Relaxed structures from a DFT study of a regular Si-Si bond near the interface of SiO2 on Si(001) (model 2)

They can include metastable forms and reference structures, such as a clean host or a free molecule. Learned potentials proposed many of the starting structures, and made any amorphous part.

A reaction's end (H8O85Si167), relaxed in r2SCAN:
260
Lattice="12.1738 0 0 0 12.1738 0 0.0833 -0.0539 29.9199" pbc="T T T"
H 12.117 8.187 0.043
Si 9.063 6.953 0.193
Si 7.018 10.751 0.525
O 7.846 7.938 0.644
Si 4.102 5.249 0.662
Si 0.928 0.41 0.803
O 8.598 5.58 0.913
O 3.857 6.802 1.044
H 3.52 1.233 1.106
Si 10.054 3.011 1.074
Si 11.158 7.759 1.077
O 2.038 11.424 1.127
Si 4.905 1.762 1.208
Si 0.018 4.097 1.207
Si 10.902 11.646 1.241
Si 7.309 8.845 1.923
O 2.98 9.102 1.869
Si 6.14 0.055 2.2
Si 8.728 4.593 2.215
Si 1.128 2.335 2.284
Si 4.73 3.759 2.362
Si 12.049 6.07 2.448
Si 3.534 7.653 2.401
Si 10.986 9.658 2.449
Si 2.507 10.566 2.439
Si 9.914 1.152 2.465
Si 6.734 4.275 3.52
Si 5.582 8.002 3.49
Si 7.924 0.663 3.62
Si 9.025 9.19 3.604
Si 4.346 11.498 3.601
Si 2.949 3.004 3.668
Si 1.79 6.678 3.689
Si 10.267 5.46 3.804
Si 0.63 10.224 3.812
Si 11.64 1.813 3.859
Si 6.125 6.129 4.881
Si 3.672 1.163 4.963
Si 7.304 2.479 4.975
Si 2.386 4.84 5.036
Si 9.633 7.352 5.028
Si 4.934 9.715 5.001
Si 8.486 10.995 5.002
Si 10.967 3.657 5.141
Si 0.043 12.107 5.113
Si 1.216 8.432 5.152
Si 5.482 1.831 6.335
Si 4.286 5.481 6.291
Si 1.888 0.563 6.404
Si 9.107 3.035 6.409
Si 7.852 6.705 6.389
Si 11.495 7.888 6.417
Si 3.098 9.094 6.388
Si 6.699 10.361 6.39
Si 10.331 11.54 6.387
Si 0.612 4.272 6.47
Si 6.091 0.013 7.724
Si 9.736 1.194 7.744
Si 4.879 3.662 7.699
Si 8.498 4.875 7.748
Si 3.676 7.271 7.729
Si 1.246 2.4 7.755
Si 12.138 6.09 7.801
Si 7.277 8.533 7.753
Si 10.934 9.729 7.766
Si 2.479 10.92 7.76
Si 7.919 0.584 9.094
Si 11.58 1.779 9.102
Si 3.064 3.042 9.097
Si 6.686 4.25 9.108
Si 10.316 5.462 9.139
Si 1.829 6.715 9.105
Si 5.462 7.916 9.114
Si 9.107 9.122 9.112
Si 0.617 10.332 9.1
Si 4.287 11.573 9.107
Si 7.29 2.39 10.447
Si 10.942 3.6 10.449
Si 2.438 4.876 10.441
Si 3.664 1.21 10.475
Si 6.098 6.099 10.459
Si 9.725 7.318 10.475
Si 1.222 8.534 10.493
Si 4.868 9.754 10.472
Si 8.525 10.949 10.477
Si 12.192 12.135 10.493
Si 5.487 1.79 11.844
Si 9.116 2.961 11.799
Si 0.599 4.252 11.775
Si 4.272 5.483 11.797
Si 7.911 6.728 11.835
Si 11.542 7.937 11.842
Si 3.043 9.185 11.848
Si 6.693 10.362 11.823
Si 1.854 0.576 11.856
Si 10.362 11.51 11.858
Si 1.241 2.447 13.132
Si 4.907 3.656 13.15
Si 8.503 4.825 13.078
Si 12.119 6.067 13.121
Si 3.687 7.334 13.125
Si 9.715 1.143 13.203
Si 7.352 8.596 13.202
Si 6.03 12.121 13.238
Si 10.978 9.725 13.305
Si 2.433 10.954 13.319
Si 1.802 6.735 14.363
Si 11.591 1.821 14.46
Si 3.092 3.032 14.474
Si 6.739 4.269 14.507
Si 10.269 5.418 14.461
Si 5.52 7.956 14.495
Si 7.865 0.506 14.57
Si 9.136 9.155 14.688
Si 0.605 10.366 14.73
Si 4.264 11.504 14.728
Si 2.553 4.968 15.662
Si 7.387 2.432 15.812
Si 10.953 3.614 15.818
Si 6.354 6.2 15.805
Si 3.664 1.281 15.947
Si 9.407 7.105 15.86
Si 1.161 8.376 15.928
Si 12.152 0.149 15.997
Si 4.854 9.572 16.091
Si 8.485 10.974 16.133
O 7.87 6.649 16.431
Si 0.627 4.508 16.94
Si 4.215 6.036 17.011
Si 11.508 7.323 17.095
Si 10.102 0.253 17.22
Si 5.564 1.993 17.177
Si 9.31 2.556 17.178
Si 1.787 0.925 17.329
Si 3.201 8.231 17.258
O 0.097 5.948 17.536
Si 6.734 9.974 17.52
O 5.296 3.339 18.052
O 6.05 0.874 18.245
H 2.154 11.974 18.227
Si 1.446 3.014 18.505
O 11.337 8.168 18.469
O 8.96 3.193 18.657
Si 4.254 4.406 18.684
O 2.988 8.546 18.864
O 2.878 3.612 19.041
Si 6.029 11.629 19.005
O 9.859 10.186 19.206
Si 7.261 8.414 19.324
O 8.823 7.86 19.388
Si 10.476 11.673 19.395
O 10.298 5.415 19.5
O 6.258 7.126 19.482
Si 10.236 8.666 19.515
H 9.472 5.903 19.594
O 4.532 11.408 19.603
O 0.456 2.91 19.788
O 12.049 11.675 19.848
O 4.877 4.94 20.08
H 10.843 5.734 20.233
O 7.075 11.697 20.244
Si 8.866 3.19 20.275
Si 2.938 8.35 20.471
O 9.648 0.106 20.648
Si 5.37 6.373 20.634
H 7.054 9.215 20.551
O 7.857 1.983 20.677
O 2.318 0.036 20.791
O 1.439 7.934 20.924
O 10.286 2.86 20.973
O 8.171 4.487 20.98
O 4.059 7.277 20.96
O 10.957 8.62 20.953
Si 3.655 11.294 20.952
Si 8.114 0.443 21.068
Si 11.87 2.733 21.193
O 3.253 9.753 21.187
Si 0.743 12.096 21.165
Si 12.201 7.913 21.707
O 0.152 1.295 21.774
O 11.746 6.357 21.783
O 6.284 6.026 21.934
O 4.553 11.746 22.21
O 0.114 3.839 22.282
Si 7.287 4.796 22.313
O 0.649 10.954 22.28
H 7.943 0.2 22.503
O 6.503 3.452 22.775
Si 12.011 5.269 22.948
O 0.095 8.616 23.17
O 8.22 5.225 23.575
Si 12.209 10.197 23.551
O 1.145 5.782 23.717
Si 4.582 0.01 23.76
O 4.931 1.579 23.778
O 10.698 10.743 23.771
O 10.791 5.308 23.986
Si 6.079 2.647 24.114
O 3.122 11.896 24.398
Si 9.406 4.79 24.596
O 5.696 11.393 24.607
O 9.539 3.176 24.707
O 7.318 1.855 24.811
O 8.195 10.633 24.758
O 6.308 8.875 24.938
O 0.948 10.477 24.865
O 3.228 5.216 25.02
O 5.603 6.342 24.963
Si 9.714 11.095 25.008
O 5.472 3.729 25.139
O 9.652 0.537 25.209
Si 1.645 5.401 25.191
Si 6.713 10.388 25.333
Si 8.823 1.916 25.421
Si 4.731 5.097 25.52
Si 2.372 10.966 25.478
O 0.96 3.976 25.6
Si 6.04 7.601 25.877
O 3.3 9.7 25.869
O 9.193 5.458 26.058
O 1.269 6.622 26.191
O 10.301 10.181 26.206
O 2.905 2.451 26.54
O 7.378 7.255 26.715
O 0.441 1.555 26.806
Si 1.37 2.907 26.757
O 4.851 7.912 26.927
O 2.137 11.75 26.869
O 8.762 2.234 27.003
O 6.658 10.538 26.964
O 4.71 5.177 27.136
H 3.618 2.646 27.159
Si 8.272 6.027 27.262
Si 3.721 8.999 27.277
O 12.008 8.504 27.484
Si 1.083 7.433 27.583
Si 11.116 9.875 27.556
Si 0.893 0.229 27.659
O 7.294 4.819 27.748
O 11.994 11.21 27.841
O 2.417 8.299 27.924
O 5.421 2.923 28.073
O 1.142 3.693 28.134
O 5.499 0.299 28.249
Si 5.763 4.515 28.154
O 4.404 10.064 28.304
Si 5.823 10.871 28.343
O 9.272 0.154 28.477
Si 8.869 1.723 28.517
O 9.152 6.59 28.506
O 0.914 6.279 28.726
O 9.989 9.787 28.743
Si 5.856 1.678 29.031
O 1.268 0.743 29.152
O 7.451 1.826 29.281
Si 1.308 4.787 29.29
O 9.873 2.649 29.381
O 5.496 5.124 29.618
Si 9.381 11.096 29.567
O 2.881 4.721 29.741

A reaction's end (H8O85Si167), relaxed in r2SCAN:
260
Lattice="12.1738 0 0 0 12.1738 0 0.0833 -0.0539 29.9199" pbc="T T T"
H 12.109 8.188 0.041
Si 9.055 6.954 0.191
Si 7.01 10.751 0.524
O 7.838 7.938 0.644
Si 4.094 5.25 0.661
Si 0.921 0.41 0.801
O 8.591 5.579 0.91
O 3.85 6.803 1.043
H 3.511 1.232 1.106
Si 10.046 3.011 1.071
Si 11.15 7.759 1.075
O 2.031 11.425 1.126
Si 4.896 1.762 1.207
Si 0.009 4.098 1.206
Si 10.894 11.646 1.239
Si 7.301 8.845 1.923
O 2.973 9.103 1.868
Si 6.132 0.055 2.198
Si 8.72 4.594 2.213
Si 1.119 2.336 2.282
Si 4.721 3.759 2.361
Si 12.041 6.071 2.447
Si 3.526 7.654 2.4
Si 10.979 9.658 2.448
Si 2.499 10.567 2.438
Si 9.906 1.153 2.463
Si 6.726 4.275 3.518
Si 5.575 8.003 3.49
Si 7.916 0.664 3.619
Si 9.017 9.191 3.603
Si 4.339 11.498 3.6
Si 2.941 3.005 3.667
Si 1.782 6.678 3.688
Si 10.259 5.461 3.803
Si 0.622 10.225 3.811
Si 11.632 1.814 3.857
Si 6.117 6.129 4.88
Si 3.664 1.164 4.962
Si 7.296 2.48 4.973
Si 2.378 4.84 5.035
Si 9.625 7.352 5.026
Si 4.926 9.716 5
Si 8.479 10.996 5.001
Si 10.959 3.658 5.139
Si 0.035 12.108 5.112
Si 1.208 8.432 5.152
Si 5.475 1.831 6.333
Si 4.279 5.481 6.29
Si 1.881 0.563 6.403
Si 9.1 3.036 6.408
Si 7.845 6.706 6.388
Si 11.488 7.889 6.416
Si 3.09 9.095 6.387
Si 6.692 10.362 6.389
Si 10.323 11.541 6.386
Si 0.604 4.272 6.468
Si 6.083 0.014 7.723
Si 9.728 1.195 7.743
Si 4.871 3.662 7.698
Si 8.49 4.875 7.747
Si 3.668 7.272 7.728
Si 1.238 2.401 7.754
Si 12.13 6.091 7.8
Si 7.27 8.534 7.752
Si 10.926 9.73 7.765
Si 2.471 10.92 7.759
Si 7.911 0.585 9.092
Si 11.573 1.78 9.101
Si 3.057 3.042 9.096
Si 6.678 4.25 9.107
Si 10.308 5.462 9.138
Si 1.821 6.716 9.104
Si 5.455 7.916 9.113
Si 9.099 9.123 9.111
Si 0.61 10.332 9.099
Si 4.28 11.574 9.105
Si 7.283 2.39 10.446
Si 10.935 3.6 10.448
Si 2.431 4.876 10.44
Si 3.657 1.21 10.474
Si 6.091 6.099 10.457
Si 9.718 7.318 10.474
Si 1.214 8.534 10.492
Si 4.86 9.755 10.47
Si 8.518 10.95 10.476
Si 12.184 12.136 10.492
Si 5.479 1.791 11.844
Si 9.108 2.961 11.798
Si 0.591 4.252 11.774
Si 4.265 5.484 11.796
Si 7.903 6.728 11.834
Si 11.534 7.938 11.841
Si 3.036 9.186 11.848
Si 6.686 10.363 11.822
Si 1.846 0.577 11.855
Si 10.355 11.511 11.857
Si 1.234 2.447 13.131
Si 4.9 3.657 13.149
Si 8.495 4.825 13.077
Si 12.112 6.068 13.12
Si 3.681 7.334 13.123
Si 9.708 1.144 13.202
Si 7.344 8.597 13.2
Si 6.023 12.122 13.238
Si 10.97 9.726 13.304
Si 2.426 10.955 13.318
Si 1.795 6.736 14.361
Si 11.583 1.822 14.459
Si 3.085 3.033 14.473
Si 6.732 4.269 14.507
Si 10.261 5.418 14.46
Si 5.513 7.956 14.494
Si 7.858 0.507 14.569
Si 9.128 9.156 14.687
Si 0.597 10.367 14.728
Si 4.256 11.505 14.727
Si 2.545 4.969 15.661
Si 7.38 2.432 15.812
Si 10.946 3.615 15.818
Si 6.347 6.201 15.805
Si 3.657 1.282 15.947
Si 9.401 7.106 15.858
Si 1.154 8.377 15.926
Si 12.145 0.15 15.996
Si 4.846 9.573 16.09
Si 8.478 10.975 16.132
O 7.864 6.65 16.43
Si 0.619 4.51 16.94
Si 4.207 6.037 17.01
Si 11.5 7.325 17.092
Si 10.095 0.253 17.22
Si 5.556 1.994 17.176
Si 9.304 2.556 17.178
Si 1.78 0.927 17.328
Si 3.193 8.232 17.256
O 0.09 5.951 17.536
Si 6.726 9.975 17.52
O 5.288 3.341 18.05
O 6.04 0.875 18.246
H 2.146 11.976 18.227
Si 1.438 3.016 18.505
O 11.329 8.176 18.463
O 8.956 3.193 18.658
Si 4.247 4.407 18.683
O 2.981 8.548 18.863
O 2.871 3.614 19.04
Si 6.022 11.63 19.005
O 9.848 10.188 19.21
Si 7.254 8.415 19.322
O 8.815 7.86 19.382
Si 10.468 11.674 19.395
O 10.294 5.421 19.498
O 6.25 7.128 19.48
Si 10.228 8.666 19.512
H 9.462 5.9 19.592
O 4.526 11.408 19.604
O 0.448 2.91 19.787
O 12.042 11.675 19.846
O 4.87 4.941 20.078
H 10.832 5.738 20.237
O 7.07 11.698 20.242
Si 8.859 3.191 20.275
Si 2.93 8.35 20.469
O 9.642 0.112 20.646
Si 5.362 6.374 20.632
H 7.051 9.215 20.551
O 7.85 1.985 20.678
O 2.311 0.036 20.791
O 1.431 7.934 20.921
O 10.948 8.614 20.949
O 10.279 2.866 20.976
O 8.162 4.49 20.978
O 4.051 7.278 20.959
Si 3.648 11.294 20.952
Si 8.108 0.445 21.067
Si 11.863 2.734 21.193
O 3.244 9.754 21.187
Si 0.735 12.096 21.163
Si 12.193 7.911 21.704
O 0.143 1.294 21.772
O 11.74 6.355 21.781
O 6.277 6.028 21.933
O 4.545 11.745 22.21
O 0.111 3.837 22.284
Si 7.278 4.797 22.311
O 0.64 10.953 22.279
H 7.938 0.201 22.501
O 6.492 3.453 22.771
Si 12.004 5.267 22.947
O 0.086 8.616 23.168
Si 12.2 10.196 23.549
O 8.212 5.223 23.574
O 1.137 5.784 23.717
Si 4.573 0.011 23.76
O 4.922 1.58 23.777
O 10.69 10.742 23.769
O 10.783 5.307 23.983
Si 6.071 2.648 24.111
O 3.114 11.896 24.397
Si 9.398 4.789 24.595
O 5.689 11.396 24.608
O 9.533 3.175 24.708
O 7.312 1.854 24.804
O 8.186 10.632 24.757
O 6.296 8.876 24.937
O 0.939 10.476 24.863
O 3.22 5.208 25.017
O 5.59 6.344 24.961
Si 9.705 11.093 25.007
O 5.469 3.73 25.138
O 9.643 0.536 25.208
Si 1.637 5.401 25.191
Si 6.704 10.388 25.332
Si 8.814 1.915 25.419
Si 4.723 5.095 25.518
Si 2.363 10.966 25.476
O 0.949 3.977 25.601
Si 6.03 7.602 25.875
O 3.291 9.699 25.869
O 9.185 5.458 26.057
O 1.267 6.623 26.19
O 10.292 10.18 26.205
O 2.895 2.452 26.537
O 7.369 7.255 26.711
O 0.432 1.555 26.805
Si 1.36 2.907 26.757
O 4.842 7.912 26.927
O 2.128 11.75 26.867
O 8.749 2.231 27.001
O 6.65 10.538 26.963
O 4.702 5.177 27.134
H 3.607 2.643 27.157
Si 8.263 6.028 27.26
Si 3.713 9 27.277
O 12 8.502 27.482
Si 1.075 7.434 27.582
Si 11.108 9.874 27.555
Si 0.884 0.229 27.657
O 7.286 4.82 27.747
O 11.986 11.209 27.839
O 2.408 8.3 27.926
O 5.414 2.923 28.072
O 1.135 3.691 28.136
O 5.491 0.3 28.248
Si 5.755 4.515 28.152
O 4.395 10.065 28.303
Si 5.815 10.872 28.342
O 9.265 0.153 28.475
Si 8.86 1.723 28.516
O 9.143 6.592 28.503
O 0.904 6.278 28.723
O 9.981 9.786 28.742
Si 5.848 1.678 29.03
O 1.26 0.743 29.15
O 7.443 1.825 29.282
Si 1.3 4.787 29.289
O 9.864 2.649 29.379
O 5.488 5.124 29.616
Si 9.374 11.095 29.566
O 2.872 4.723 29.74

A reaction's end (H8O85Si167), relaxed in r2SCAN:
260
Lattice="12.1738 0 0 0 12.1738 0 0.0833 -0.0539 29.9199" pbc="T T T"
H 12.123 8.186 0.052
Si 9.068 6.953 0.2
Si 7.028 10.752 0.537
Si 4.107 5.248 0.668
O 7.852 7.939 0.651
Si 0.934 0.413 0.815
O 8.602 5.58 0.921
H 3.526 1.233 1.112
Si 10.06 3.012 1.082
O 3.859 6.8 1.053
Si 11.163 7.759 1.085
O 2.043 11.424 1.137
Si 4.911 1.762 1.216
Si 0.024 4.098 1.214
Si 10.908 11.647 1.252
Si 7.316 8.844 1.932
O 2.984 9.101 1.879
Si 6.145 0.055 2.21
Si 8.732 4.593 2.224
Si 1.132 2.337 2.296
Si 4.734 3.758 2.37
Si 3.538 7.652 2.41
Si 2.511 10.566 2.449
Si 9.918 1.154 2.474
Si 12.053 6.07 2.457
Si 10.991 9.658 2.459
Si 6.738 4.274 3.53
Si 5.586 8.001 3.499
Si 7.928 0.663 3.631
Si 9.03 9.189 3.615
Si 4.351 11.497 3.611
Si 2.955 3.004 3.679
Si 1.794 6.677 3.699
Si 10.271 5.459 3.814
Si 0.634 10.223 3.822
Si 11.643 1.814 3.87
Si 6.128 6.127 4.891
Si 3.675 1.162 4.973
Si 7.306 2.479 4.986
Si 2.389 4.839 5.047
Si 9.637 7.35 5.038
Si 4.937 9.713 5.011
Si 8.489 10.994 5.012
Si 0.046 12.106 5.123
Si 10.969 3.657 5.153
Si 1.219 8.43 5.163
Si 5.485 1.829 6.346
Si 4.289 5.479 6.303
Si 1.891 0.561 6.415
Si 9.109 3.034 6.422
Si 7.855 6.703 6.4
Si 11.498 7.886 6.428
Si 3.101 9.092 6.399
Si 6.702 10.359 6.401
Si 10.333 11.538 6.398
Si 0.614 4.27 6.481
Si 6.093 0.011 7.735
Si 4.879 3.659 7.712
Si 3.677 7.269 7.741
Si 9.738 1.193 7.756
Si 1.248 2.398 7.767
Si 8.498 4.873 7.762
Si 12.14 6.087 7.814
Si 7.279 8.53 7.765
Si 10.934 9.727 7.776
Si 2.479 10.917 7.771
Si 7.921 0.581 9.105
Si 11.582 1.778 9.115
Si 3.064 3.038 9.112
Si 6.685 4.247 9.122
Si 1.83 6.712 9.118
Si 5.464 7.912 9.127
Si 9.108 9.118 9.123
Si 0.617 10.328 9.111
Si 4.288 11.57 9.117
Si 10.317 5.459 9.152
Si 3.664 1.204 10.489
Si 7.292 2.386 10.459
Si 10.944 3.598 10.464
Si 2.438 4.872 10.456
Si 6.095 6.095 10.475
Si 9.725 7.313 10.489
Si 1.219 8.53 10.505
Si 4.866 9.752 10.482
Si 8.527 10.946 10.489
Si 12.193 12.132 10.505
Si 9.117 2.958 11.813
Si 0.599 4.252 11.793
Si 4.268 5.481 11.816
Si 7.91 6.723 11.849
Si 6.693 10.359 11.832
Si 1.853 0.569 11.871
Si 5.489 1.786 11.856
Si 11.541 7.93 11.857
Si 3.04 9.183 11.858
Si 10.364 11.503 11.87
Si 1.245 2.443 13.144
Si 8.504 4.82 13.095
Si 12.114 6.063 13.145
Si 3.669 7.333 13.14
Si 9.718 1.137 13.213
Si 4.911 3.651 13.163
Si 7.346 8.592 13.211
Si 10.977 9.718 13.319
Si 2.429 10.945 13.336
Si 6.032 12.117 13.25
Si 1.787 6.744 14.395
Si 11.595 1.812 14.469
Si 3.097 3.025 14.487
Si 6.74 4.268 14.524
Si 10.264 5.411 14.486
Si 5.506 7.956 14.496
Si 7.87 0.498 14.583
Si 9.134 9.139 14.693
Si 4.265 11.498 14.74
Si 0.606 10.34 14.751
Si 2.558 4.965 15.665
Si 7.386 2.424 15.827
Si 10.954 3.6 15.833
Si 6.34 6.208 15.808
Si 9.405 7.101 15.886
Si 12.166 0.136 15.997
Si 3.67 1.274 15.963
Si 1.128 8.359 15.991
Si 4.844 9.564 16.1
Si 8.489 10.957 16.138
O 7.846 6.681 16.424
Si 0.64 4.493 16.942
Si 4.208 6.037 17.023
Si 10.118 0.223 17.22
Si 5.567 1.991 17.197
Si 9.321 2.497 17.181
Si 11.458 7.275 17.16
Si 1.795 0.906 17.342
Si 3.192 8.23 17.276
Si 6.727 9.974 17.521
O 0.112 5.922 17.559
O 5.308 3.349 18.058
H 2.166 11.951 18.234
O 6.066 0.894 18.285
H 9.435 4.824 18.425
Si 1.455 2.998 18.506
O 9.741 5.737 18.488
O 11.274 8.07 18.56
O 9.013 3.145 18.704
Si 4.254 4.404 18.692
H 9.033 6.219 18.932
O 3.007 8.55 18.885
O 2.888 3.591 19.046
Si 6.041 11.628 19.005
O 9.924 10.197 19.182
Si 7.19 8.457 19.378
Si 10.524 11.681 19.398
O 6.255 7.11 19.47
O 8.76 7.971 19.565
Si 10.228 8.683 19.597
O 4.555 11.412 19.625
O 0.449 2.912 19.778
O 12.092 11.707 19.857
O 4.871 4.934 20.093
O 7.12 11.654 20.222
Si 8.857 3.113 20.333
Si 2.946 8.352 20.492
Si 5.373 6.368 20.637
H 6.837 9.236 20.585
O 9.686 0.1 20.656
O 2.352 0.052 20.819
O 7.862 1.922 20.75
O 1.447 7.945 20.942
O 10.307 2.888 20.992
O 8.198 4.462 20.958
O 4.072 7.279 20.979
O 10.979 8.703 21.015
Si 3.679 11.295 20.975
Si 8.145 0.368 21.089
Si 11.898 2.755 21.204
O 3.268 9.758 21.206
Si 0.774 12.118 21.185
Si 12.209 7.93 21.734
O 0.181 1.32 21.788
O 11.726 6.393 21.803
O 6.317 6.024 21.917
O 4.586 11.736 22.231
O 0.145 3.869 22.277
Si 7.32 4.799 22.301
O 0.668 10.978 22.299
H 7.974 0.084 22.515
O 6.532 3.459 22.77
Si 12.021 5.3 22.94
O 0.139 8.634 23.2
O 8.259 5.228 23.555
Si 12.231 10.213 23.569
O 1.162 5.797 23.716
Si 4.605 0.019 23.776
O 4.954 1.589 23.772
O 10.716 10.751 23.782
O 10.822 5.303 24.007
Si 6.101 2.657 24.11
O 3.146 11.912 24.415
Si 9.429 4.794 24.598
O 5.719 11.411 24.633
O 9.553 3.18 24.715
O 7.337 1.859 24.805
O 8.212 10.636 24.773
O 6.318 8.885 24.948
O 0.962 10.51 24.885
O 3.243 5.218 25.018
O 5.616 6.35 24.965
Si 9.732 11.099 25.02
O 5.495 3.74 25.133
O 9.666 0.542 25.218
Si 1.657 5.406 25.188
Si 8.837 1.921 25.428
Si 6.731 10.394 25.35
Si 4.745 5.101 25.519
Si 2.391 10.985 25.495
O 0.976 3.979 25.598
Si 6.05 7.607 25.883
O 3.313 9.712 25.88
O 9.195 5.463 26.057
O 1.286 6.621 26.199
O 10.318 10.188 26.218
O 2.919 2.465 26.548
O 7.385 7.26 26.724
O 0.456 1.559 26.813
Si 1.381 2.915 26.76
O 4.858 7.915 26.931
O 2.162 11.765 26.89
O 8.766 2.235 27.01
O 6.676 10.537 26.981
O 4.723 5.177 27.135
H 3.627 2.65 27.175
Si 8.279 6.03 27.267
Si 3.732 9.004 27.285
O 12.022 8.505 27.492
Si 1.096 7.434 27.589
Si 11.134 9.879 27.567
Si 0.908 0.237 27.671
O 7.304 4.821 27.755
O 2.428 8.302 27.931
O 12.014 11.212 27.851
O 5.431 2.925 28.08
O 1.143 3.7 28.137
Si 5.771 4.517 28.158
O 5.509 0.3 28.258
O 4.418 10.063 28.316
Si 5.835 10.872 28.356
O 9.282 0.156 28.485
Si 8.876 1.725 28.525
O 9.16 6.59 28.512
O 0.925 6.283 28.734
O 10.005 9.79 28.753
Si 5.864 1.679 29.039
O 1.274 0.753 29.166
O 7.459 1.827 29.291
Si 1.315 4.789 29.296
O 9.88 2.651 29.389
O 5.5 5.126 29.621
Si 9.392 11.098 29.575
O 2.887 4.718 29.746
